Relaxed structures from a DFT study of the intrinsic stacking fault on (111) in a random zinc-blende ZnSe0.5Te0.5 alloy

They can include metastable forms and reference structures, such as a clean host or a free molecule. Learned potentials proposed many of the starting structures, and made any amorphous part.

The alloy (36 Se, 36 Te and 72 Zn atoms), relaxed in r2SCAN:
144
Lattice="12.4998 -7.2168 0 0 14.4335 0 2.0833 1.2028 20.4409" pbc="T T T"
Zn 6.346 1.147 0.345
Zn 8.3 5.021 0.323
Zn 8.378 -2.416 0.426
Zn 4.028 4.717 0.378
Zn 2.084 8.404 0.415
Zn 10.417 8.443 0.405
Zn 6.372 8.522 0.352
Zn 4.322 11.934 0.382
Zn 12.461 -2.548 0.483
Zn 10.282 1.148 0.503
Zn 2.014 1.191 0.502
Zn 12.514 4.952 0.5
Se 8.448 -2.406 2.928
Te 8.393 4.86 2.924
Se 10.474 8.47 2.9
Se 12.436 -2.451 2.972
Se 10.414 1.15 2.973
Se 2.008 1.172 2.996
Te 6.249 1.172 2.959
Te 4.064 4.748 3.004
Se 12.501 4.888 2.975
Te 2.019 8.396 3.028
Te 6.319 8.477 2.98
Te 4.155 12.038 2.996
Zn 12.494 -4.8 3.73
Zn 12.365 2.515 3.724
Zn 10.52 6.142 3.749
Zn 6.405 -1.305 3.775
Zn 10.451 -1.212 3.816
Zn 8.432 2.37 3.757
Zn 6.23 5.987 3.84
Zn 8.505 9.696 3.805
Zn 4.032 2.286 3.917
Zn 1.906 5.922 3.935
Zn 1.992 13.286 3.904
Zn 4.152 9.618 3.956
Se 10.481 -1.232 6.333
Se 8.361 9.692 6.289
Te 12.532 -4.758 6.367
Te 6.259 -1.254 6.39
Se 4.074 2.38 6.408
Te 8.325 2.377 6.376
Te 12.521 2.418 6.355
Se 2.046 5.981 6.426
Te 10.443 6.059 6.387
Se 4.164 9.629 6.413
Se 2.099 13.244 6.423
Te 6.175 6.013 6.455
Zn 6.29 8.579 7.112
Zn 8.484 -2.433 7.17
Zn 10.427 1.07 7.23
Zn 6.114 1.248 7.197
Zn 2.179 8.343 7.152
Zn 10.327 8.536 7.201
Zn 4.078 11.967 7.242
Zn 12.502 -2.299 7.322
Zn 2.126 1.146 7.305
Zn 4.006 4.719 7.298
Zn 12.596 4.871 7.334
Zn 8.344 4.8 7.358
Te 6.268 8.423 9.733
Se 4.095 12.076 9.732
Te 8.379 -2.396 9.8
Se 12.544 -2.407 9.83
Se 2.064 1.23 9.793
Te 6.174 1.262 9.829
Se 4.097 4.748 9.795
Se 8.338 4.762 9.827
Se 12.534 4.838 9.807
Te 2.098 8.409 9.792
Te 10.472 8.403 9.816
Te 10.44 1.19 9.859
Zn 6.217 5.892 10.5
Zn 2.07 13.294 10.533
Zn 6.136 -1.243 10.6
Zn 10.416 5.892 10.587
Zn 4.187 9.765 10.594
Zn 12.591 -4.744 10.676
Zn 4.017 2.437 10.704
Zn 12.526 2.529 10.7
Zn 2.098 5.926 10.672
Zn 8.359 9.605 10.734
Zn 10.549 -1.271 10.79
Zn 8.328 2.458 10.764
Te 6.234 5.941 13.126
Se 2.023 5.954 13.147
Te 2.071 13.286 13.148
Se 12.536 -4.702 13.178
Te 6.266 -1.141 13.243
Se 4.101 2.432 13.185
Se 8.364 2.362 13.245
Se 12.445 2.355 13.18
Te 10.436 5.944 13.218
Te 4.15 9.624 13.208
Se 10.483 -1.205 13.252
Te 8.396 9.665 13.335
Zn 12.525 -0.015 13.937
Zn 6.229 3.458 13.946
Zn 2.089 3.625 14.007
Zn 4.036 7.099 13.958
Zn 12.49 7.401 13.996
Zn 1.929 10.784 13.971
Zn 8.476 0.025 14.08
Zn 4.142 0.14 14.121
Zn 10.421 3.465 14.114
Zn 10.567 -3.516 14.152
Zn 8.33 7.184 14.153
Zn 6.242 10.868 14.231
Se 10.392 -3.573 16.647
Se 4.186 0.004 16.596
Se 8.363 -0.027 16.587
Te 12.421 -0.029 16.581
Se 10.375 3.548 16.594
Te 6.267 3.56 16.561
Te 4.207 7.19 16.586
Se 8.38 7.262 16.613
Te 12.477 7.253 16.627
Te 2.074 10.84 16.569
Te 2.053 3.567 16.651
Se 6.33 10.889 16.678
Zn 8.414 4.879 17.317
Zn 6.282 1.064 17.354
Zn 12.371 4.746 17.412
Zn 6.358 8.495 17.353
Zn 4.261 12.085 17.354
Zn 8.385 -2.356 17.451
Zn 10.302 1.235 17.514
Zn 2.064 8.391 17.462
Zn 10.346 8.528 17.475
Zn 12.392 -2.469 17.59
Zn 2.19 1.112 17.595
Zn 4.17 4.771 17.61
Te 8.332 4.83 19.933
Se 8.45 -2.375 19.958
Se 10.416 1.134 20.007
Te 6.241 1.174 19.974
Te 12.48 4.832 20.037
Te 6.313 8.417 19.971
Se 10.456 8.546 19.959
Te 4.179 12.067 19.98
Se 12.476 -2.439 20.066
Te 14.522 1.125 20.066
Se 2.067 1.252 20.078
Se 4.081 4.729 20.084

The alloy (36 Se, 36 Te and 72 Zn atoms), relaxed in r2SCAN:
144
Lattice="12.4998 -7.2168 0 0 14.4335 0 -2.0833 1.2028 20.4386" pbc="T T T"
Zn 6.347 1.143 0.34
Zn 8.304 5.021 0.33
Zn 10.409 -5.988 0.409
Zn 4.327 -2.499 0.38
Zn 8.38 -2.422 0.429
Zn 4.029 4.722 0.375
Zn 2.079 8.405 0.408
Zn 6.384 8.525 0.357
Zn 10.281 1.142 0.515
Zn 2.009 1.197 0.498
Zn -0.045 4.673 0.491
Zn 0.004 12.169 0.496
Se 10.457 -5.956 2.908
Se 8.455 -2.418 2.937
Te 8.402 4.865 2.934
Te 4.174 -2.394 2.99
Se 10.413 1.142 2.985
Se 2.003 1.183 2.987
Te 6.261 1.164 2.952
Se -0.073 4.769 2.982
Te 4.071 4.753 2.998
Te 2.017 8.393 3.02
Te 6.346 8.481 2.987
Se -0.017 12.108 2.969
Zn -0.025 2.415 3.729
Zn -0.135 9.733 3.72
Zn 6.43 -1.308 3.787
Zn 10.436 -1.219 3.846
Zn 8.433 2.375 3.759
Zn 6.235 5.992 3.839
Zn 10.517 6.164 3.777
Zn 1.988 13.28 3.847
Zn 8.511 -4.728 3.874
Zn 4.047 2.284 3.887
Zn 1.906 5.915 3.929
Zn 4.164 9.606 3.921
Se 2.099 -1.207 6.346
Te 0.019 9.638 6.348
Se 8.369 -4.727 6.379
Te 6.292 -1.264 6.404
Se 10.439 -1.246 6.371
Te -0.001 2.443 6.364
Se 4.098 2.371 6.372
Te 8.316 2.391 6.377
Se 2.042 5.961 6.417
Te 10.434 6.099 6.424
Se 4.185 9.61 6.372
Te 6.173 6.025 6.453
Zn 2.197 8.34 7.094
Zn 4.078 11.954 7.142
Zn 2.134 1.127 7.186
Zn 10.417 1.074 7.213
Zn 6.118 1.233 7.21
Zn 6.29 8.577 7.156
Zn 10.324 -5.881 7.348
Zn 8.463 -2.434 7.34
Zn 4.021 4.7 7.273
Zn -0.018 4.906 7.299
Zn 0.104 12.108 7.302
Zn 8.335 4.814 7.36
Te 2.102 8.37 9.72
Se 10.378 -5.948 9.822
Se 8.411 -2.426 9.842
Te 2.03 1.237 9.818
Te 6.243 1.226 9.846
Te 10.413 1.187 9.835
Se 4.139 4.735 9.768
Se -0.046 4.787 9.794
Se 8.355 4.835 9.827
Te 6.338 8.418 9.787
Te 4.156 12.031 9.783
Se -0.035 12.093 9.772
Zn 2.068 5.873 10.538
Zn 6.216 5.893 10.543
Zn 10.404 6.091 10.514
Zn 0.036 9.752 10.572
Zn 8.423 -4.736 10.738
Zn 6.366 -1.268 10.711
Zn 10.447 -1.294 10.703
Zn -0.127 2.456 10.661
Zn 8.337 2.532 10.72
Zn 4.191 9.587 10.69
Zn 1.975 13.198 10.678
Zn 4.144 2.465 10.788
Te 10.404 6.071 13.136
Se 8.365 -4.704 13.216
Se 10.359 -1.267 13.168
Se 6.31 -1.205 13.2
Se -0.058 2.435 13.159
Se 8.272 2.354 13.192
Te 2.074 5.937 13.152
Te 6.253 5.945 13.186
Te -0.011 9.621 13.194
Te 2.1 -1.134 13.294
Se 4.191 2.367 13.26
Te 4.229 9.663 13.304
Zn 8.345 -0.024 13.926
Zn 10.435 -3.6 14.012
Zn 2.055 3.455 13.962
Zn 10.268 3.566 13.961
Zn -0.127 7.102 13.965
Zn 8.312 7.385 13.989
Zn 6.386 -3.504 14.141
Zn 4.326 0.028 14.081
Zn -0.036 0.152 14.123
Zn 6.25 3.475 14.114
Zn 4.169 7.193 14.157
Zn 2.081 10.855 14.23
Se 6.225 -3.571 16.637
Se 0.016 0.008 16.598
Se 4.205 -0.025 16.589
Te 8.252 -0.032 16.572
Se 6.21 3.55 16.593
Te 2.101 3.561 16.573
Te 10.413 3.623 16.561
Te 0.046 7.194 16.592
Te 8.311 7.246 16.621
Se 4.218 7.265 16.614
Te 10.393 -3.651 16.655
Se 2.168 10.887 16.677
Zn 4.252 4.882 17.32
Zn 4.222 -2.356 17.449
Zn 2.118 1.062 17.353
Zn 8.208 4.742 17.411
Zn 2.197 8.497 17.36
Zn 0.098 12.085 17.351
Zn 6.14 1.235 17.516
Zn 10.394 1.174 17.454
Zn 6.184 8.53 17.468
Zn 8.226 -2.471 17.583
Zn 0.004 4.775 17.616
Zn 10.519 8.328 17.597
Te 4.168 4.831 19.935
Se 4.286 -2.375 19.954
Se 6.251 1.129 20.008
Te 2.07 1.175 19.971
Te 8.309 4.824 20.035
Te 2.152 8.424 19.978
Se 6.291 8.543 19.953
Te 0.011 12.071 19.979
Se 10.393 -5.962 20.079
Se 8.309 -2.44 20.062
Te 10.35 1.125 20.06
Se -0.09 4.737 20.087

The alloy (36 Se, 36 Te and 72 Zn atoms), relaxed in r2SCAN:
144
Lattice="12.4998 -7.2168 0 0 14.4335 0 0 -2.4056 20.4394" pbc="T T T"
Zn 6.349 1.148 0.336
Zn 8.309 5.013 0.333
Zn 6.378 8.533 0.341
Zn 10.411 -5.989 0.396
Zn 4.326 -2.503 0.391
Zn 8.378 -2.423 0.432
Zn 4.024 4.709 0.378
Zn 2.081 8.414 0.408
Zn 12.455 -2.553 0.494
Zn 2.011 1.193 0.498
Zn 10.285 1.153 0.513
Zn 0.011 12.161 0.503
Se 10.465 -5.952 2.891
Se 8.448 -2.417 2.937
Te 6.256 1.173 2.95
Te 8.413 4.85 2.936
Se 12.427 -2.456 2.984
Te 4.16 -2.399 3.004
Se 2.005 1.178 2.991
Se 10.417 1.161 2.985
Te 4.065 4.735 3
Se 12.493 4.88 2.979
Te 2.014 8.421 3.02
Te 6.33 8.506 2.969
Zn 12.483 -4.815 3.742
Zn 10.53 6.17 3.748
Zn 6.414 -1.298 3.771
Zn 10.434 -1.197 3.813
Zn 8.428 2.354 3.789
Zn 12.364 2.514 3.774
Zn 6.239 6.011 3.768
Zn 8.515 -4.742 3.856
Zn 1.983 -1.146 3.873
Zn 4.043 2.26 3.924
Zn 1.907 5.947 3.887
Zn 4.153 9.607 3.967
Se 10.439 -1.203 6.32
Se 8.387 -4.759 6.359
Te 6.265 -1.262 6.385
Se 2.085 -1.195 6.379
Se 4.093 2.329 6.417
Te 0.013 2.427 6.383
Te 8.313 2.353 6.415
Se 2.049 6.022 6.365
Te 6.184 6.053 6.367
Te 10.462 6.11 6.384
Te 0.014 9.638 6.425
Se 4.164 9.608 6.427
Zn 4.023 4.723 7.109
Zn 4.061 -2.469 7.161
Zn 8.472 -2.438 7.2
Zn 12.491 -2.281 7.168
Zn 8.343 4.836 7.22
Zn 2.185 8.352 7.234
Zn 6.295 8.576 7.158
Zn 2.118 1.113 7.309
Zn 10.42 1.069 7.328
Zn 6.125 1.2 7.308
Zn 0.092 12.127 7.345
Zn 10.336 -5.902 7.378
Te 4.14 4.757 9.73
Se 2.055 8.456 9.725
Te 4.089 -2.367 9.803
Te 8.378 -2.394 9.839
Te 12.487 -2.379 9.801
Se 2.042 1.14 9.803
Se 6.223 1.154 9.792
Se 10.438 1.193 9.803
Te 8.413 4.775 9.834
Se 12.493 4.862 9.821
Te 6.284 8.461 9.794
Se 10.45 -6.012 9.866
Zn 12.495 2.454 10.483
Zn 0.025 2.333 10.644
Zn 4.136 2.261 10.557
Zn 8.316 2.257 10.575
Zn 6.258 5.988 10.649
Zn 2.101 6.151 10.602
Zn 4.056 9.585 10.64
Zn 1.958 -1.168 10.715
Zn 6.239 -1.152 10.726
Zn 10.514 6.084 10.707
Zn 8.455 -4.853 10.791
Zn 10.431 -1.075 10.766
Se 12.445 -4.869 13.131
Te 12.488 2.455 13.114
Se 6.28 -1.25 13.22
Se 10.359 -1.256 13.221
Se 2.027 -1.176 13.191
Te 4.154 2.325 13.166
Te 8.345 2.325 13.209
Te 2.068 6.012 13.213
Se 10.453 6.121 13.196
Se 8.395 -4.807 13.252
Te 6.306 6.057 13.278
Te 4.18 9.686 13.269
Zn 10.446 -3.635 13.942
Zn 4.156 -0.162 13.959
Zn 0.011 0.021 14.004
Zn 12.352 -0.035 13.976
Zn 1.95 3.49 13.967
Zn 10.407 3.779 13.982
Zn 6.394 -3.575 14.083
Zn 8.324 -0.146 14.122
Zn 6.255 3.591 14.148
Zn 8.468 7.305 14.136
Zn 2.046 10.963 14.12
Zn 4.169 7.249 14.226
Te 12.471 -7.257 16.649
Se 6.282 -3.628 16.59
Te 10.34 -3.637 16.584
Se 8.288 -0.06 16.599
Te 4.188 -0.05 16.572
Te 12.496 0.018 16.572
Te 2.123 3.586 16.594
Te 10.396 3.642 16.615
Se 6.299 3.662 16.608
Se 8.306 7.25 16.634
Se 2.099 10.833 16.594
Se 4.252 7.279 16.673
Zn 6.332 1.28 17.318
Zn 2.184 8.48 17.349
Zn 4.197 -2.546 17.36
Zn 10.288 1.138 17.405
Zn 4.277 4.888 17.361
Zn 6.304 8.472 17.442
Zn 8.222 -2.373 17.521
Zn 12.48 -2.432 17.47
Zn 8.266 4.92 17.47
Zn 10.306 -6.08 17.582
Zn 2.086 1.164 17.609
Zn 0.104 11.937 17.595
Se 6.368 -5.977 19.947
Te 6.252 1.225 19.933
Se 8.338 -2.478 20.014
Te 4.156 -2.438 19.979
Te 10.399 1.219 20.028
Te 4.23 4.808 19.98
Se 8.372 4.93 19.956
Te 2.098 8.465 19.974
Se 10.39 -6.049 20.059
Te 12.437 -2.486 20.075
Se 1.991 1.12 20.082
Se 12.48 4.856 20.079

The alloy (36 Se, 36 Te and 72 Zn atoms), relaxed in r2SCAN:
144
Lattice="12.4998 -7.2168 0 0 14.4335 0 -2.0833 1.2028 20.4401" pbc="T T T"
Zn 8.311 5.017 0.329
Zn 10.417 -5.986 0.412
Zn 8.378 -2.424 0.401
Zn 6.352 1.158 0.352
Zn 4.032 4.717 0.361
Zn 2.08 8.408 0.424
Zn 6.377 8.529 0.363
Zn 4.323 11.929 0.378
Zn 10.279 1.147 0.528
Zn 2.015 1.199 0.519
Zn -0.046 4.659 0.484
Zn 0.015 12.162 0.489
Se 10.469 -5.955 2.912
Se 8.44 -2.424 2.901
Te 8.409 4.861 2.933
Te 4.16 -2.397 2.988
Se 10.406 1.146 3.001
Se 2.016 1.192 3.013
Te 6.261 1.188 2.967
Se -0.078 4.753 2.975
Te 4.07 4.755 2.98
Te 2.011 8.403 3.037
Te 6.319 8.496 2.994
Se 0.007 12.099 2.96
Zn 6.418 -1.301 3.738
Zn 10.543 6.148 3.741
Zn -0.142 9.736 3.74
Zn 8.504 -4.734 3.84
Zn 10.419 -1.233 3.806
Zn -0.011 2.41 3.755
Zn 8.436 2.379 3.797
Zn 6.234 5.999 3.799
Zn 1.993 -1.143 3.864
Zn 4.053 2.311 3.92
Zn 1.902 5.914 3.893
Zn 4.142 9.622 3.964
Se 8.371 -4.732 6.331
Se 10.421 -1.283 6.307
Te 6.27 -1.247 6.339
Se 2.108 -1.191 6.361
Te 0.014 2.438 6.399
Se 4.114 2.408 6.408
Te 8.323 2.39 6.421
Se 2.036 5.959 6.363
Te 6.191 6.028 6.399
Te 10.475 6.068 6.368
Te 0.009 9.629 6.37
Se 4.147 9.64 6.416
Zn 4.108 0.048 7.14
Zn -0.036 7.077 7.102
Zn 3.993 7.28 7.11
Zn 8.339 7.382 7.149
Zn 8.456 -0.1 7.214
Zn 6.259 10.704 7.162
Zn 2.17 10.906 7.234
Zn 10.344 -3.572 7.31
Zn 0.142 -0.024 7.313
Zn 6.132 3.539 7.325
Zn 2.161 3.654 7.306
Zn 10.408 3.637 7.376
Te -0.037 7.177 9.727
Te 4.113 7.215 9.731
Se 2.036 10.885 9.731
Se 10.458 -3.649 9.823
Se 0.046 0.013 9.781
Te 4.128 0.038 9.781
Te 8.367 0.009 9.844
Se 2.096 3.541 9.805
Se 6.223 3.587 9.821
Se 10.413 3.646 9.836
Te 8.382 7.244 9.771
Te 6.259 10.804 9.802
Zn 10.551 6.006 10.546
Zn 0.001 9.702 10.527
Zn 0.022 2.372 10.616
Zn 2.058 5.872 10.581
Zn 6.246 5.936 10.583
Zn 4.02 9.688 10.633
Zn 1.998 13.199 10.619
Zn 10.428 -1.345 10.736
Zn 4.174 2.489 10.73
Zn 8.326 2.52 10.675
Zn 8.433 -4.759 10.767
Zn 6.222 -1.191 10.759
Se -0.024 2.41 13.127
Se 8.366 -4.702 13.24
Se 10.356 -1.276 13.199
Se 6.279 -1.183 13.239
Se 4.204 2.368 13.222
Se 8.264 2.355 13.162
Te 2.071 5.939 13.193
Te 6.264 5.969 13.222
Te 10.424 6.063 13.171
Te -0.023 9.599 13.166
Te 2.104 -1.139 13.256
Te 4.199 9.682 13.262
Zn 8.336 -0.017 13.931
Zn 10.462 -3.62 13.999
Zn 2.074 3.443 13.955
Zn 10.265 3.55 13.957
Zn -0.133 7.099 13.996
Zn 8.333 7.389 14.019
Zn 6.363 -3.502 14.13
Zn 4.301 0.043 14.103
Zn -0.013 0.141 14.135
Zn 6.25 3.482 14.101
Zn 4.164 7.219 14.159
Zn 2.058 10.855 14.214
Te 10.402 -3.66 16.645
Se 6.215 -3.574 16.628
Se 0.025 0.009 16.608
Se 4.193 -0.017 16.602
Te 8.248 -0.027 16.578
Te 2.107 3.556 16.569
Se 6.209 3.551 16.583
Te 10.408 3.61 16.558
Te 0.039 7.198 16.616
Te 8.317 7.249 16.647
Se 4.217 7.281 16.616
Se 2.158 10.889 16.66
Zn 4.253 4.89 17.307
Zn 0.091 12.082 17.342
Zn 4.213 -2.357 17.438
Zn 2.116 1.068 17.379
Zn 8.208 4.736 17.409
Zn 2.193 8.506 17.364
Zn 6.136 1.242 17.52
Zn 10.387 1.172 17.479
Zn 6.185 8.534 17.483
Zn 8.227 -2.478 17.562
Zn 0.008 4.768 17.612
Zn 10.529 8.329 17.611
Se 4.28 -2.378 19.943
Te 4.174 4.836 19.923
Se 8.311 -2.445 20.044
Se 6.251 1.137 20.012
Te 2.076 1.178 19.995
Te 8.316 4.82 20.034
Te 2.149 8.426 19.982
Se 6.291 8.547 19.969
Te 0.014 12.064 19.968
Se 10.404 -5.962 20.093
Te 10.349 1.122 20.084
Se -0.087 4.729 20.084

The alloy (36 Se, 36 Te and 72 Zn atoms), relaxed in r2SCAN:
144
Lattice="12.4998 -7.2168 0 0 14.4335 0 0 -2.4056 20.4394" pbc="T T T"
Zn 8.31 5.02 0.33
Zn 10.415 -5.986 0.418
Zn 4.321 -2.499 0.373
Zn 8.376 -2.422 0.401
Zn 6.352 1.158 0.353
Zn 4.031 4.72 0.36
Zn 2.081 8.414 0.429
Zn 6.373 8.534 0.36
Zn 12.454 -2.557 0.488
Zn 10.28 1.148 0.529
Zn 2.015 1.198 0.522
Zn 0.016 12.164 0.482
Se 10.467 -5.958 2.914
Se 8.442 -2.427 2.902
Te 8.41 4.861 2.934
Se 12.425 -2.471 2.978
Te 4.155 -2.396 2.986
Se 10.412 1.142 3
Se 2.016 1.188 3.015
Te 6.265 1.185 2.968
Te 4.073 4.753 2.981
Te 2.014 8.407 3.041
Te 6.318 8.503 2.99
Se 0.007 12.095 2.956
Zn 6.417 -1.306 3.733
Zn 12.359 2.518 3.747
Zn 10.547 6.147 3.739
Zn 12.487 -4.816 3.762
Zn 8.504 -4.736 3.845
Zn 10.423 -1.237 3.804
Zn 8.443 2.377 3.792
Zn 6.236 6.008 3.791
Zn 1.987 -1.144 3.869
Zn 4.054 2.304 3.92
Zn 1.903 5.918 3.887
Zn 4.143 9.626 3.971
Se 8.372 -4.738 6.34
Te 6.265 -1.254 6.333
Se 10.427 -1.287 6.304
Se 2.092 -1.191 6.369
Te 0.005 2.418 6.407
Se 4.11 2.399 6.405
Te 8.338 2.391 6.413
Se 2.032 5.973 6.355
Te 6.194 6.051 6.389
Te 10.483 6.076 6.367
Te 0.01 9.633 6.38
Se 4.145 9.644 6.424
Zn 12.46 -0.135 7.115
Zn 4.099 0.029 7.143
Zn 3.991 7.283 7.119
Zn 6.262 -3.733 7.17
Zn 8.455 -0.109 7.19
Zn 8.354 7.375 7.165
Zn 2.172 10.912 7.247
Zn 10.343 -3.573 7.316
Zn 6.138 3.555 7.27
Zn 2.146 3.665 7.263
Zn 0.136 -0.037 7.367
Zn 10.415 3.657 7.378
Te 12.458 -0.033 9.744
Se 2.064 3.562 9.748
Te 4.111 7.212 9.744
Se 2.043 10.891 9.745
Te 6.267 -3.642 9.81
Se 10.45 -3.647 9.827
Te 4.121 0.006 9.783
Te 8.365 0.005 9.814
Se 6.24 3.616 9.752
Se 10.425 3.684 9.839
Te 8.404 7.228 9.795
Se 0.035 -0.01 9.851
Zn 12.496 2.501 10.52
Zn 0.021 2.376 10.601
Zn 4.169 2.52 10.556
Zn 8.336 2.53 10.583
Zn 2.055 5.868 10.595
Zn 6.254 5.943 10.587
Zn 4.022 9.686 10.645
Zn 10.411 -1.34 10.743
Zn 1.998 -1.249 10.699
Zn 10.533 6.006 10.697
Zn 8.437 -4.779 10.779
Zn 6.245 -1.2 10.764
Se 12.442 -4.866 13.106
Se 6.28 -1.256 13.247
Se 10.352 -1.307 13.209
Se 2.042 -1.203 13.181
Te 4.163 2.375 13.174
Te 8.343 2.388 13.22
Te 12.49 2.458 13.153
Te 2.046 5.955 13.212
Te 6.309 6.055 13.233
Se 10.454 6.106 13.193
Se 8.389 -4.79 13.251
Te 4.174 9.707 13.276
Zn 4.155 -0.137 13.931
Zn 10.449 -3.659 13.975
Zn 12.341 -0.059 13.951
Zn 0.019 0.014 13.964
Zn 1.935 3.463 14.018
Zn 10.417 3.788 14.034
Zn 6.393 -3.575 14.117
Zn 8.333 -0.126 14.077
Zn 8.464 7.308 14.109
Zn 6.251 3.624 14.192
Zn 4.158 7.237 14.17
Zn 2.046 10.959 14.164
Te 12.476 -7.26 16.622
Se 6.281 -3.63 16.61
Te 10.341 -3.647 16.606
Se 8.295 -0.052 16.568
Te 4.187 -0.041 16.553
Te 12.491 0.007 16.555
Te 2.117 3.575 16.629
Se 6.299 3.672 16.637
Se 8.303 7.248 16.615
Se 4.248 7.275 16.63
Se 2.103 10.832 16.625
Te 10.399 3.644 16.655
Zn 6.337 1.276 17.309
Zn 2.184 8.464 17.337
Zn 4.201 -2.531 17.367
Zn 10.29 1.129 17.41
Zn 4.27 4.901 17.361
Zn 6.298 8.46 17.432
Zn 8.223 -2.361 17.514
Zn 12.475 -2.43 17.485
Zn 8.268 4.931 17.486
Zn 10.309 -6.098 17.574
Zn 2.083 1.147 17.618
Zn 0.108 11.949 17.609
Se 6.362 -5.983 19.938
Te 6.257 1.228 19.925
Se 8.335 -2.468 20.009
Te 4.159 -2.424 19.988
Te 10.397 1.214 20.034
Te 4.228 4.822 19.98
Se 8.372 4.942 19.972
Te 2.098 8.456 19.963
Se 12.485 -9.565 20.091
Se 10.392 -6.056 20.051
Te 12.435 -2.483 20.09
Se 1.994 1.118 20.087

The alloy (36 Se, 36 Te and 72 Zn atoms), relaxed in r2SCAN:
144
Lattice="12.4998 -7.2168 0 0 14.4335 0 2.0833 1.2028 20.4402" pbc="T T T"
Zn 6.347 1.16 0.349
Zn 8.304 5.019 0.338
Zn 8.376 -2.422 0.401
Zn 4.024 4.719 0.353
Zn 2.076 8.409 0.42
Zn 10.417 8.445 0.415
Zn 6.37 8.531 0.366
Zn 4.32 11.931 0.379
Zn 12.455 -2.558 0.487
Zn 10.277 1.148 0.527
Zn 2.016 1.197 0.518
Zn 12.515 4.942 0.484
Se 8.448 -2.421 2.9
Te 8.406 4.865 2.939
Se 10.476 8.474 2.913
Se 12.425 -2.466 2.976
Se 10.406 1.147 3
Se 2.022 1.188 3.013
Te 6.261 1.193 2.965
Te 4.065 4.762 2.974
Se 12.511 4.873 2.956
Te 2.009 8.403 3.035
Te 6.317 8.498 2.997
Te 4.162 12.036 2.991
Zn 6.424 -1.297 3.73
Zn 12.357 2.513 3.747
Zn 10.551 6.141 3.737
Zn 12.496 -4.81 3.755
Zn 10.428 -1.23 3.806
Zn 8.437 2.383 3.796
Zn 6.228 6 3.804
Zn 8.51 9.699 3.831
Zn 4.053 2.319 3.917
Zn 1.898 5.917 3.898
Zn 1.991 13.285 3.868
Zn 4.137 9.621 3.967
Se 10.439 -1.273 6.31
Te 6.276 -1.241 6.327
Se 8.38 9.7 6.318
Te 12.522 -4.781 6.399
Se 4.111 2.425 6.405
Te 8.329 2.396 6.421
Te 12.504 2.402 6.381
Se 2.024 5.963 6.37
Te 6.181 6.027 6.404
Te 10.485 6.052 6.362
Se 4.131 9.631 6.421
Se 2.095 13.235 6.366
Zn 4.1 0.055 7.101
Zn 3.98 7.27 7.128
Zn 8.349 7.37 7.114
Zn 6.253 10.698 7.12
Zn 8.47 -0.096 7.199
Zn 12.471 -0.135 7.154
Zn 10.355 -3.561 7.291
Zn 6.14 3.533 7.338
Zn 2.157 3.668 7.315
Zn 12.631 7.197 7.326
Zn 2.153 10.896 7.255
Zn 10.416 3.628 7.399
Te 4.116 0.054 9.728
Te 8.403 7.225 9.73
Te 6.257 10.796 9.748
Se 10.476 -3.622 9.798
Te 8.397 0.014 9.827
Te 12.476 -0.035 9.797
Se 2.085 3.575 9.821
Se 6.247 3.566 9.835
Te 4.092 7.181 9.753
Se 12.522 7.248 9.797
Se 2.007 10.866 9.756
Se 10.428 3.637 9.865
Zn 6.271 5.936 10.54
Zn 12.521 -4.816 10.63
Zn 6.226 -1.18 10.638
Zn 12.477 2.474 10.647
Zn 10.543 5.991 10.584
Zn 4.03 9.678 10.593
Zn 1.996 13.209 10.566
Zn 4.155 2.497 10.697
Zn 8.363 2.502 10.719
Zn 2.049 5.871 10.716
Zn 8.454 9.671 10.657
Zn 10.423 -1.346 10.783
Se 12.431 2.336 13.145
Se 12.516 -4.718 13.151
Se 4.135 2.439 13.179
Se 8.373 2.37 13.217
Se 2.011 5.941 13.184
Te 6.248 5.96 13.167
Te 10.452 5.974 13.221
Te 4.113 9.6 13.212
Te 2.056 13.267 13.184
Se 10.456 -1.218 13.253
Te 6.274 -1.12 13.272
Te 8.408 9.684 13.28
Zn 12.502 -0.026 13.934
Zn 6.254 3.469 13.958
Zn 2.085 3.597 13.98
Zn 4.029 7.086 13.992
Zn 12.494 7.409 14.034
Zn 1.9 10.762 13.989
Zn 8.48 0.042 14.103
Zn 4.136 0.143 14.122
Zn 10.426 3.478 14.086
Zn 10.563 -3.523 14.16
Zn 8.345 7.217 14.156
Zn 6.235 10.858 14.185
Se 10.392 -3.576 16.647
Se 4.186 0.008 16.6
Se 8.367 -0.015 16.603
Te 12.414 -0.028 16.58
Te 2.055 3.555 16.632
Te 6.278 3.562 16.57
Se 10.378 3.553 16.573
Te 4.205 7.191 16.612
Se 8.387 7.279 16.614
Te 2.067 10.83 16.581
Se 6.331 10.886 16.641
Te 12.481 7.258 16.657
Zn 8.424 4.891 17.308
Zn 4.265 12.08 17.334
Zn 8.38 -2.357 17.436
Zn 6.281 1.068 17.367
Zn 12.365 4.744 17.415
Zn 6.36 8.505 17.356
Zn 10.306 1.248 17.521
Zn 2.055 8.384 17.48
Zn 10.348 8.533 17.496
Zn 12.398 -2.474 17.577
Zn 2.197 1.115 17.612
Zn 4.166 4.761 17.603
Se 8.444 -2.377 19.943
Te 8.338 4.838 19.924
Se 10.414 1.14 20.012
Te 6.24 1.178 19.987
Te 12.475 4.824 20.039
Te 6.311 8.428 19.975
Se 10.452 8.548 19.979
Te 4.181 12.063 19.962
Se 12.477 -2.445 20.053
Te 14.512 1.12 20.084
Se 2.071 1.254 20.093
Se 4.074 4.725 20.078
